Relaxed structures: Fm-3m Ca(111) on Fm-3m Co2FeAl(111)

1 cell of Ca(111) on 1 of Co2FeAl(111), with [1-10] along [10-1]; the film is strained by +1.6% and +1.6% in the plane and −0.4% along its normal. The learned potential PET-MAD placed the film on the substrate, for up to three pairs of terminations. DFT then relaxed up to 6 Å on each side of the interface, with the rest of the substrate held and the rest of the film rigid, and the same atoms of each slab alone.

The interface (4 Al, 4 Ca, 8 Co and 4 Fe atoms), relaxed in r2SCAN+rVV10:
20
Lattice="3.9907 0 0 -1.9953 3.456 0 0 0 38.4" pbc="T T F"
Al 1.995 1.152 7.475
Co 0 2.304 8.29
Fe 0 0 9.105
Co 1.995 1.152 9.919
Al 0 2.304 10.734
Co 0 0 11.548
Fe 1.995 1.152 12.363
Co 0 2.304 13.178
Al 0 0 13.992
Co 1.995 1.152 14.812
Fe 0 2.304 15.627
Co 0 0 16.445
Al 1.995 1.152 17.217
Co 0 2.305 18.187
Fe 0 0.001 18.854
Co 1.996 1.153 19.598
Ca 0.001 2.306 21.348
Ca 1.999 1.155 24.654
Ca 0 0.005 27.861
Ca -0.003 2.319 30.985

The slab of Fm-3m Co2FeAl(111) alone (4 Al, 8 Co and 4 Fe atoms), relaxed in r2SCAN+rVV10:
16
Lattice="3.9907 0 0 -1.9953 3.456 0 0 0 25.6" pbc="T T F"
Al 1.995 1.152 6.691
Co 0 2.304 7.505
Fe 0 0 8.32
Co 1.995 1.152 9.134
Al 0 2.304 9.949
Co 0 0 10.764
Fe 1.995 1.152 11.578
Co 0 2.304 12.393
Al 0 0 13.207
Co 1.995 1.152 14.036
Fe 0 2.304 14.844
Co 0 0 15.657
Al 1.995 1.152 16.466
Co -0.001 2.304 17.39
Fe 0 0 18.023
Co 1.995 1.152 18.855

The strained slab of Fm-3m Ca(111) alone (4 Ca atoms), relaxed in r2SCAN+rVV10:
4
Lattice="3.9907 0 0 -1.9953 3.456 0 0 0 22.4" pbc="T T F"
Ca 0.014 2.311 6.5
Ca 2.006 1.171 9.603
Ca 0.009 0.011 12.776
Ca 0.006 2.324 15.899

The interface (4 Al, 4 Ca, 8 Co and 4 Fe atoms), relaxed in r2SCAN+rVV10:
20
Lattice="3.9907 0 0 -1.9953 3.456 0 0 0 38.4" pbc="T T F"
Co 0 0 7.429
Al 1.995 1.152 8.243
Co 0 2.304 9.058
Fe 0 0 9.873
Co 1.995 1.152 10.687
Al 0 2.304 11.502
Co 0 0 12.316
Fe 1.995 1.152 13.131
Co 0 2.304 13.946
Al 0 0 14.741
Co 1.995 1.152 15.596
Fe -0.001 2.305 16.38
Co 3.989 0.001 17.185
Al 1.994 1.153 18.079
Co -0.001 2.305 18.922
Fe 0 0 19.469
Ca 1.995 1.153 21.343
Ca -0.001 0.002 24.622
Ca -0.01 2.311 27.787
Ca 1.982 1.169 30.91

The slab of Fm-3m Co2FeAl(111) alone (4 Al, 8 Co and 4 Fe atoms), relaxed in r2SCAN+rVV10:
16
Lattice="3.9907 0 0 -1.9953 3.456 0 0 0 25.6" pbc="T T F"
Co 0 0 6.691
Al 1.995 1.152 7.505
Co 0 2.304 8.32
Fe 0 0 9.134
Co 1.995 1.152 9.949
Al 0 2.304 10.764
Co 0 0 11.578
Fe 1.995 1.152 12.393
Co 0 2.304 13.207
Al 3.99 0 14.018
Co 1.994 1.153 14.853
Fe -0.001 2.305 15.635
Co 3.989 0.001 16.488
Al 1.994 1.153 17.318
Co -0.001 2.304 18.103
Fe 3.99 0.001 18.804

The interface (4 Al, 4 Ca, 8 Co and 4 Fe atoms), relaxed in r2SCAN+rVV10:
20
Lattice="3.9907 0 0 -1.9953 3.456 0 0 0 38.4" pbc="T T F"
Co 1.995 1.152 7.364
Fe 0 2.304 8.179
Co 0 0 8.994
Al 1.995 1.152 9.808
Co 0 2.304 10.623
Fe 0 0 11.438
Co 1.995 1.152 12.252
Al 0 2.304 13.067
Co 0 0 13.881
Fe 1.994 1.153 14.69
Co -0.003 2.306 15.522
Al 3.986 0.003 16.326
Co 1.989 1.155 17.101
Fe -0.007 2.308 18.003
Co 3.982 0.005 18.774
Al 1.985 1.158 19.444
Ca -0.007 2.308 21.436
Ca 2.001 1.151 24.746
Ca -1.987 3.454 27.961
Ca 0.006 2.311 31.084

The slab of Fm-3m Co2FeAl(111) alone (4 Al, 8 Co and 4 Fe atoms), relaxed in r2SCAN+rVV10:
16
Lattice="3.9907 0 0 -1.9953 3.456 0 0 0 25.6" pbc="T T F"
Co 1.995 1.152 6.691
Fe 0 2.304 7.505
Co 0 0 8.32
Al 1.995 1.152 9.134
Co 0 2.304 9.949
Fe 0 0 10.764
Co 1.995 1.152 11.578
Al 0 2.304 12.393
Co 0 0 13.207
Fe 1.996 1.152 14.029
Co 0.001 2.304 14.844
Al 0 0 15.634
Co 1.996 1.152 16.431
Fe 0 2.304 17.377
Co -1.994 3.455 18.012
Al 2.001 1.149 18.817
